Relaxed surfaces of ZnSe3Cs4 (P213)

Miller indices refer to the conventional cell with roughly a = 10.8 Å. A slab's termination, or an adsorbate's site, needn't be the most stable one. Unless it was free, the lattice is the bulk crystal's, which may come from another functional.

A (110) slab (32 Cs, 24 Se and 8 Zn atoms), relaxed in r2SCAN+rVV10 with the first 26 atoms held:
64
Lattice="10.7601 0 0 0 15.2171 0 0 0 31.2699" pbc="T T F"
Se 2.553 9.975 13.024
Zn 2.289 7.609 13.165
Cs 5.771 11.413 13.18
Zn 3.091 0.568 13.733
Cs 4.989 3.252 13.733
Cs 7.484 6.78 13.733
Cs 9.761 10 13.733
Cs 1.229 13.151 13.733
Se 0.516 6.683 14.465
Cs 8.656 0 14.561
Se 4.864 14.485 14.659
Se 1.518 1.634 15.173
Cs 9.531 3.804 15.471
Cs 4.151 7.609 15.799
Se 6.898 9.779 16.097
Se 10.244 12.145 16.611
Cs 3.276 11.413 16.709
Se 5.896 4.73 16.805
Cs 4.381 1.413 17.537
Cs 2.104 4.633 17.537
Cs 10.37 8.161 17.537
Zn 8.472 10.845 17.537
Cs 6.609 13.479 17.537
Cs 0.391 0 18.09
Zn 7.669 3.804 18.105
Se 7.933 1.438 18.245
Cs 7.489 14.451 7.74
Cs 7.528 6.124 8.224
Se 6.725 2.591 8.65
Se 10.341 4.427 9.237
Cs 3.44 3.596 9.437
Se 5.699 12.103 9.377
Cs 10.404 0.848 10.051
Cs 4.551 8.899 10.128
Zn 8.359 3.403 10.164
Cs 2.327 12.528 10.151
Zn 7.756 11.267 10.295
Cs 0.314 7.589 10.476
Se 7.908 8.923 10.779
Se 9.337 12.881 11.115
Cs 6.213 0.007 11.304
Se 2.774 0.663 11.391
Se 3.822 6.145 12.078
Cs 1.013 3.824 12.434
Se 8.271 2.838 12.469
Cs 6.393 7.589 18.836
Se 2.891 8.575 18.801
Se 9.202 5.268 19.192
Se 8.154 10.75 19.879
Cs 0.833 11.406 19.965
Se 3.957 13.749 20.155
Se 2.528 2.49 20.491
Cs 5.694 3.824 20.794
Zn 2.376 0.146 20.974
Cs 9.931 2.514 21.142
Zn 2.979 8.01 21.105
Cs 7.707 14.102 21.119
Cs 5.024 10.565 21.218
Cs 8.821 7.817 21.833
Se 0.319 14.527 21.893
Se 4.961 6.986 22.033
Se 1.345 8.822 22.62
Cs 2.148 5.289 23.046
Cs 2.109 12.179 23.53

A (100) slab (16 Cs, 12 Se and 4 Zn atoms), relaxed in r2SCAN+rVV10 with the first 12 atoms held:
32
Lattice="10.7601 0 0 0 10.7601 0 0 0 26.8663" pbc="T T F"
Cs 9.761 4.381 11.742
Cs 6.609 9.531 11.972
Se 10.244 7.933 12.261
Cs 3.276 7.484 12.847
Zn 2.289 2.289 13.032
Se 3.862 0.516 13.296
Se 6.898 5.896 13.57
Zn 8.472 7.669 13.835
Cs 7.484 2.104 14.019
Se 0.516 2.553 14.605
Cs 4.151 4.151 14.894
Cs 0.999 9.761 15.124
Cs 7.25 8.55 7.994
Se 8.667 5.21 8.096
Zn 8.419 3.083 8.681
Cs 1.236 6.475 9.204
Se 4.158 8.479 9.593
Se 8.131 1.135 9.75
Cs 4.46 1.23 9.773
Cs 5.666 5.323 10.248
Cs 0.763 0.049 10.799
Se 2.562 3.872 11.276
Se 8.198 9.252 15.591
Cs 9.997 5.429 16.067
Cs 5.094 10.704 16.618
Se 2.629 6.515 17.117
Cs 6.3 6.61 17.093
Se 6.602 3.099 17.274
Cs 9.524 1.095 17.663
Zn 2.341 8.463 18.185
Se 2.093 10.59 18.771
Cs 3.51 3.17 18.873

A (211) slab (48 Cs, 36 Se and 12 Zn atoms), relaxed in r2SCAN+rVV10 with the first 34 atoms held:
96
Lattice="15.2171 0 0 0 18.6371 0 0 0 29.3991" pbc="T T F"
Cs 2.976 1.215 12.424
Cs 4.357 5.987 12.583
Cs 11.413 2.568 12.902
Cs 11.413 6.889 12.902
Zn 11.413 10.176 12.902
Cs 11.413 13.402 12.902
Cs 11.413 17.261 12.902
Se 8.341 5.159 13.015
Cs 0 3.816 13.091
Se 13.779 10.214 13.199
Zn 4.372 11.103 13.23
Se 8.534 15.231 13.746
Se 14.509 0.458 13.844
Cs 2.066 16.241 13.905
Se 3.072 12.883 14.142
Cs 6.196 2.53 14.283
Se 4.513 9.019 14.38
Zn 7.609 17.316 14.443
Cs 0.828 7.427 14.62
Se 5.242 17.583 14.577
Se 9.972 10.214 14.802
Cs 7.056 12.199 14.779
Se 13.583 15.231 14.973
Se 9.049 0.458 15.112
Se 2.879 4.002 15.097
Zn 14.649 17.316 15.426
Se 13.047 5.159 15.506
Cs 0 12.199 15.736
Cs 9.347 3.816 16.102
Cs 7.609 7.427 16.055
Cs 12.825 8.742 16.479
Cs 0 2.53 16.729
Cs 10.585 13.64 16.816
Cs 11.965 18.412 16.976
Cs 12.752 12.058 8.174
Cs 3.965 1.045 8.255
Cs 3.426 13.295 8.619
Cs 3.832 5.026 8.663
Cs 7.841 9.771 8.71
Se 0.755 11.275 8.847
Se 6.156 16.213 8.795
Cs 3.498 8.982 8.932
Cs 9.87 4.126 9.109
Zn 11.13 17.148 9.412
Se 6.842 6.664 9.457
Se 1.366 2.848 9.564
Zn 4.13 16.525 9.606
Se 10.704 0.672 9.695
Se 11.84 15.057 9.72
Cs 13.718 8.47 9.923
Zn 0.138 4.842 9.987
Cs 14.339 0.355 10.092
Cs 8.462 13.707 10.327
Se 13.012 4.872 10.409
Se 2.061 16.701 10.368
Se 5.823 2.868 10.636
Se 10.546 10.479 10.679
Se 1.458 6.732 10.769
Zn 7.068 4.864 11.017
Se 5.447 11.398 11.076
Cs 7.596 18.554 11.2
Cs 15.137 13.736 11.394
Cs 1.619 10.094 11.927
Cs 7.645 8.737 12.342
Cs 5.329 14.837 12.347
Cs 3.603 11.045 17.079
Cs 3.773 0.565 17.237
Zn 3.694 3.838 17.342
Cs 3.763 15.003 17.289
Cs 7.514 16.231 17.433
Cs 3.762 7.063 17.467
Se 0.652 17.555 17.513
Zn 11.937 4.923 17.602
Se 6.072 3.937 17.789
Se 10.482 6.696 18.235
Se 0.931 9.023 18.22
Se 6.95 12.889 18.347
Cs 9.907 10.05 18.673
Se 12.925 11.573 18.656
Cs 13.716 14.946 18.848
Se 12.044 2.93 18.883
Zn 15.205 11.149 18.939
Cs 8.795 0.908 19.002
Zn 6.493 10.862 19.114
Se 2.208 3.665 19.235
Cs 14.643 5.997 19.288
Se 10.402 16.408 19.283
Se 1.597 12.884 19.441
Se 6.073 8.756 19.659
Se 5.304 17.451 19.907
Cs 14.746 1.232 20.162
Cs 7.966 5.716 20.211
Cs 2.197 16.142 20.597
Cs 4.948 2.211 20.699
Cs 2.859 10.045 20.991
Cs 7.798 15.216 21.144

A (311) slab (64 Cs, 48 Se and 16 Zn atoms), relaxed in r2SCAN+rVV10 with the first 48 atoms held:
128
Lattice="15.2171 0 0 7.6086 25.2348 0 0 0 29.3577" pbc="T T F"
Se 5.438 8.832 12.641
Se 10.681 16.676 12.643
Se 16.143 19.057 12.661
Se 17.581 13.933 12.828
Cs 19.021 25.087 12.87
Cs 16.956 7.406 12.994
Cs 9.674 20.024 12.994
Cs 4.357 3.275 13.151
Cs 14.665 15.892 13.151
Cs 15.217 1.048 13.273
Se 8.341 2.384 13.432
Cs 7.609 6.03 13.388
Se 6.9 22.845 13.43
Cs 11.413 4.107 13.622
Cs 15.217 10.971 13.576
Zn 15.217 20.989 13.71
Se 5.974 18.844 13.869
Se 12.851 21.229 13.89
Cs 7.609 15.725 14.093
Zn 11.413 7.345 14.194
Cs 5.217 12.191 14.223
Cs 13.805 24.809 14.223
Se 13.779 7.33 14.494
Zn 4.372 8.2 14.679
Zn 7.041 20.818 14.679
Se 16.658 22.625 14.679
Cs 11.413 10.521 14.756
Se 2.879 0.882 15.281
Cs 16.045 4.338 15.408
Se 4.513 5.947 15.448
Cs 11.413 14.321 15.428
Cs 18.193 16.956 15.408
Se 13.047 1.95 15.885
Se 3.072 9.794 15.887
Se 8.534 12.175 15.905
Se 9.972 7.051 16.073
Cs 11.413 18.205 16.114
Cs 9.347 0.524 16.239
Cs 17.283 13.142 16.239
Cs 7.056 9.01 16.395
Cs 19.574 21.627 16.395
Cs 15.217 19.401 16.518
Cs 7.609 24.383 16.632
Se 14.509 15.963 16.675
Se 8.341 20.736 16.677
Cs 7.609 4.089 16.821
Cs 11.413 22.46 16.866
Zn 7.609 14.107 16.955
Cs 11.128 23.911 8.203
Cs 16.203 17.129 8.332
Se 19.287 19.274 8.452
Se 18.332 14.515 8.893
Zn 18.627 21.331 8.872
Cs 3.855 2.794 9.104
Cs 9.501 1.256 9.177
Se 12.946 15.682 9.4
Cs 9.174 15.408 9.487
Cs 3.101 6.885 9.6
Se 18.174 23.373 9.644
Se 1.166 0.704 9.669
Cs 21.994 23.189 9.705
Cs 10.347 5.022 9.825
Se 9.956 21.204 9.781
Cs 12.55 10.13 10.014
Cs 15.336 13.098 9.993
Se 6.916 4.47 10.088
Cs 7.47 7.921 10.108
Cs 3.684 11.046 10.241
Cs 7.23 19.129 10.199
Zn 15.19 2.645 10.311
Se 15.873 9.311 10.303
Se 6.032 0.469 10.577
Se 12.806 2.717 10.631
Cs 14.879 22.442 10.699
Cs 12.686 18.957 10.825
Cs 13.836 6.364 11.041
Zn 19.218 14.156 11.022
Se 1.422 4.33 11.309
Se 6.367 13.977 11.324
Zn 7.128 2.439 11.385
Zn 11.942 15.01 11.418
Cs 18.942 17.328 11.387
Se 10.494 7.847 11.967
Se 12.164 12.774 12.24
Cs 10.477 23.81 12.224
Cs 8.589 11.464 12.351
Cs 18.97 21.143 12.447
Cs 15.143 8.871 17.374
Se 13.394 12.054 17.446
Se 5.271 14.372 17.354
Cs 6.418 17.891 17.368
Zn 3.707 0.44 17.466
Cs 12.695 5.346 17.504
Zn 11.974 1.261 17.911
Se 6.089 0.304 17.96
Zn 14.717 13.969 17.997
Se 9.115 15.7 17.974
Cs 10.638 9.625 18.504
Cs 16.125 22.618 18.499
Cs 3.678 7.33 18.603
Se 17.989 19.167 18.558
Cs 3.759 3.522 18.706
Se 19.569 24.245 18.677
Se 16.002 5.324 18.853
Se 10.582 2.854 18.986
Se 12.915 20.183 19.1
Se 9.828 25.226 19.302
Cs 3.516 11.22 19.424
Cs 11.97 14.653 19.55
Cs 9.583 18.99 19.599
Cs 14.624 2.292 19.812
Cs 7.543 12.904 19.943
Se 16.068 14.014 19.934
Se 7.114 9.573 19.97
Cs 15.075 17.534 19.951
Zn 19.694 19.516 19.967
Cs 7.174 22.649 20.004
Se 6.686 5.16 20.212
Zn 15.258 7.169 20.233
Zn 6.912 7.369 20.197
Se 12.927 7.743 20.232
Cs 19.007 15.919 20.156
Cs 7.826 1.862 20.642
Cs 12.42 23.388 20.581
Se 16.82 8.836 20.843
Cs 10.321 5.664 20.981
Cs 14.262 10.95 21.019
Se 6.322 19.256 21.135

A (210) slab (48 Cs, 36 Se and 12 Zn atoms), relaxed in r2SCAN+rVV10 with the first 34 atoms held:
96
Lattice="10.7601 0 0 0 24.0604 0 0 0 30.4668" pbc="T T F"
Cs 4.989 23.536 12.653
Cs 10.37 12.554 13.002
Cs 3.276 15.901 13.245
Se 10.244 16.627 13.384
Zn 2.289 3.789 13.492
Se 1.518 21.546 13.508
Se 9.242 9.271 13.63
Cs 7.484 2.823 13.768
Zn 8.472 15.101 13.851
Se 2.553 6.078 14.107
Cs 6.379 11.584 14.167
Se 0.516 2.499 14.432
Se 2.827 12.247 14.416
Cs 9.531 23.511 14.477
Cs 5.771 7.393 14.709
Cs 6.609 17.599 14.684
Cs 9.761 5.878 14.787
Cs 4.381 20.588 15.68
Cs 1.229 8.867 15.783
Cs 0.391 19.074 15.758
Cs 4.151 2.956 15.99
Se 5.896 23.967 16.035
Se 8.207 14.219 16.051
Cs 0.999 14.883 16.299
Se 7.933 20.389 16.36
Zn 3.091 11.366 16.616
Cs 2.104 23.643 16.698
Se 3.862 17.196 16.837
Se 6.898 4.92 16.959
Zn 7.669 22.678 16.975
Se 4.864 9.84 17.083
Cs 8.656 10.565 17.222
Cs 4.989 13.912 17.465
Cs 10.37 2.93 17.814
Cs 1.362 4.308 6.564
Se 9.937 1.84 7.727
Cs 10.562 21.725 7.841
Se 1.531 6.58 8.889
Cs 9.35 8.203 8.952
Se 8.764 19.037 9.127
Zn 1.354 13.477 9.308
Cs 6.17 21.369 9.273
Zn 9.062 0.779 9.432
Se 0.261 11.558 9.536
Se 2.574 15.315 9.559
Se 2.757 21.789 9.626
Cs 6.477 3.193 9.712
Cs 7.591 12.07 9.659
Cs 5.73 17.199 9.726
Cs 9.482 15.805 10.046
Cs 1.229 18.543 10.495
Cs 0.163 4.163 10.818
Cs 4.364 6.229 10.957
Se 5.97 9.436 11.151
Cs 3.992 12.279 11.194
Se 8.115 23.963 11.23
Cs 1.331 0.39 11.432
Se 7.929 5.859 11.591
Cs 1.654 8.809 11.683
Zn 3.066 20.925 11.811
Se 3.981 2.782 12.137
Zn 7.769 8.208 12.098
Se 6.847 14.567 12.129
Se 4.914 19.489 12.237
Cs 8.714 20.133 12.446
Cs 3.334 6.333 18.021
Se 10.294 6.978 18.229
Se 1.467 11.899 18.338
Se 9.361 23.685 18.33
Zn 2.388 18.258 18.369
Zn 8.447 5.541 18.655
Cs 7.034 17.657 18.784
Se 2.549 20.607 18.876
Cs 6.711 2.016 19.035
Se 2.735 2.504 19.237
Cs 9.372 14.187 19.273
Se 0.59 17.031 19.316
Cs 9.744 20.237 19.51
Cs 5.543 22.304 19.649
Cs 6.609 7.923 19.972
Cs 4.102 10.661 20.42
Cs 0.35 9.267 20.741
Se 8.137 4.677 20.84
Cs 2.211 14.397 20.808
Cs 1.097 23.274 20.755
Se 7.954 11.151 20.907
Se 5.641 14.909 20.93
Zn 3.682 1.627 21.035
Cs 0.79 5.098 21.194
Zn 6.735 12.99 21.158
Se 3.384 7.429 21.34
Cs 3.97 18.264 21.514
Se 6.911 19.886 21.578
Cs 5.182 4.742 22.626
Se 4.557 0.566 22.74
Cs 6.742 22.159 23.903
